Relaxed crystal structures

TiMn3As4 (P63/mmc), relaxed in r2SCAN:
{"group": "P6_3/mmc", "cell": {"a": 7.426, "c": 5.778}, "sites": [["Ti", "2a", 0, 0, 0], ["Mn", "6g", 0.5, 0, 0], ["As", "6h", 0.1687, 0.3374, 0.25], ["As", "2d", "2/3", "1/3", 0.25]]}

WMn3B4 (Amm2), relaxed in r2SCAN:
{"group": "Amm2", "cell": {"a": 5.933, "b": 3.102, "c": 7.931}, "sites": [["W", "2a", 0, 0, 0.146], ["Mn", "2b", 0.5, 0, 0.1455], ["Mn", "4c", 0.2562, 0, 0.861], ["B", "2a", 0, 0, 0.4323], ["B", "2b", 0.5, 0, 0.4327], ["B", "4c", 0.2559, 0, 0.5639]]}

Mn3NiSb4 (P63/mmc), relaxed in r2SCAN:
{"group": "P6_3/mmc", "cell": {"a": 8.166, "c": 5.583}, "sites": [["Ni", "2a", 0, 0, 0], ["Mn", "6g", 0.5, 0, 0], ["Sb", "6h", 0.1585, 0.317, 0.25], ["Sb", "2d", "2/3", "1/3", 0.25]]}

CuMn3Se4 (P-43m), relaxed in r2SCAN:
{"group": "P-43m", "cell": {"a": 5.75}, "sites": [["Cu", "1a", 0, 0, 0], ["Mn", "3c", 0, 0.5, 0.5], ["Se", "4e", 0.2427, 0.2427, 0.2427]]}

TiMn3B4 (Pm), relaxed in r2SCAN:
{"group": "Pm", "cell": {"a": 4.262, "b": 2.971, "c": 5.738, "beta": 91.23}, "sites": [["Ti", "1a", 0, 0, 0], ["Mn", "1a", 0.2477, 0, 0.5027], ["Mn", "1b", 0.4974, 0.5, 0.1518], ["Mn", "1b", 0.7504, 0.5, 0.6455], ["B", "1a", 0.4881, 0, 0.8501], ["B", "1a", 0.7581, 0, 0.3636], ["B", "1b", 0.2818, 0.5, 0.7871], ["B", "1b", 0.9752, 0.5, 0.3051]]}

WMn3B4 (Cmc21), relaxed in r2SCAN:
{"group": "Cmc2_1", "cell": {"a": 5.951, "b": 8.544, "c": 5.714}, "sites": [["W", "4a", 0, 0.9371, 0.176], ["Mn", "4a", 0, 0.4367, 0.1778], ["Mn", "8b", 0.2493, 0.3141, 0.8247], ["B", "4a", 0, 0.1896, 0.0397], ["B", "4a", 0, 0.684, 0.0352], ["B", "8b", 0.2558, 0.0745, 0.9697]]}

MoMn3B4 (Cmc21), relaxed in r2SCAN:
{"group": "Cmc2_1", "cell": {"a": 5.954, "b": 8.54, "c": 5.705}, "sites": [["Mo", "4a", 0, 0.9374, 0.176], ["Mn", "4a", 0, 0.4369, 0.1776], ["Mn", "8b", 0.2488, 0.3142, 0.8249], ["B", "4a", 0, 0.1891, 0.0394], ["B", "4a", 0, 0.6839, 0.0345], ["B", "8b", 0.2557, 0.0746, 0.9696]]}

WMn3B4 (P21/m), relaxed in r2SCAN:
{"group": "P2_1/m", "cell": {"a": 7.114, "b": 2.985, "c": 7.162, "beta": 106.11}, "sites": [["W", "2e", 0.8941, 0.25, 0.7216], ["Mn", "2e", 0.405, 0.25, 0.2238], ["Mn", "2e", 0.2841, 0.25, 0.6076], ["Mn", "2e", 0.7681, 0.25, 0.0985], ["B", "2e", 0.0698, 0.25, 0.0344], ["B", "2e", 0.5704, 0.25, 0.5389], ["B", "2e", 0.4607, 0.25, 0.9287], ["B", "2e", 0.9604, 0.25, 0.4297]]}

TcMn3B4 (Cmc21), relaxed in r2SCAN:
{"group": "Cmc2_1", "cell": {"a": 6.011, "b": 8.475, "c": 5.619}, "sites": [["Tc", "4a", 0, 0.9376, 0.176], ["Mn", "4a", 0, 0.4368, 0.177], ["Mn", "8b", 0.2482, 0.3149, 0.8272], ["B", "4a", 0, 0.1857, 0.0373], ["B", "4a", 0, 0.6838, 0.0351], ["B", "8b", 0.2545, 0.0723, 0.9685]]}

Mn3CoB4 (Cmc21), relaxed in r2SCAN:
{"group": "Cmc2_1", "cell": {"a": 5.858, "b": 8.117, "c": 5.538}, "sites": [["Co", "4a", 0, 0.9309, 0.176], ["Mn", "4a", 0, 0.4346, 0.1757], ["Mn", "8b", 0.2519, 0.3142, 0.8207], ["B", "4a", 0, 0.1808, 0.0313], ["B", "4a", 0, 0.6811, 0.0332], ["B", "8b", 0.249, 0.0648, 0.965]]}

Mn3CoB4 (Amm2), relaxed in r2SCAN:
{"group": "Amm2", "cell": {"a": 5.845, "b": 3, "c": 7.547}, "sites": [["Co", "2a", 0, 0, 0.146], ["Mn", "2b", 0.5, 0, 0.147], ["Mn", "4c", 0.2477, 0, 0.8576], ["B", "2a", 0, 0, 0.4363], ["B", "2b", 0.5, 0, 0.4351], ["B", "4c", 0.2491, 0, 0.5715]]}

Mn3CoB4 (Imm2), relaxed in r2SCAN:
{"group": "Imm2", "cell": {"a": 2.982, "b": 2.957, "c": 15.027}, "sites": [["Co", "2a", 0, 0, 0.178], ["Mn", "2b", 0, 0.5, 0.4273], ["Mn", "2b", 0, 0.5, 0.8197], ["Mn", "2a", 0, 0, 0.5731], ["B", "2a", 0, 0, 0.0348], ["B", "2b", 0, 0.5, 0.2804], ["B", "2b", 0, 0.5, 0.9654], ["B", "2a", 0, 0, 0.7143]]}
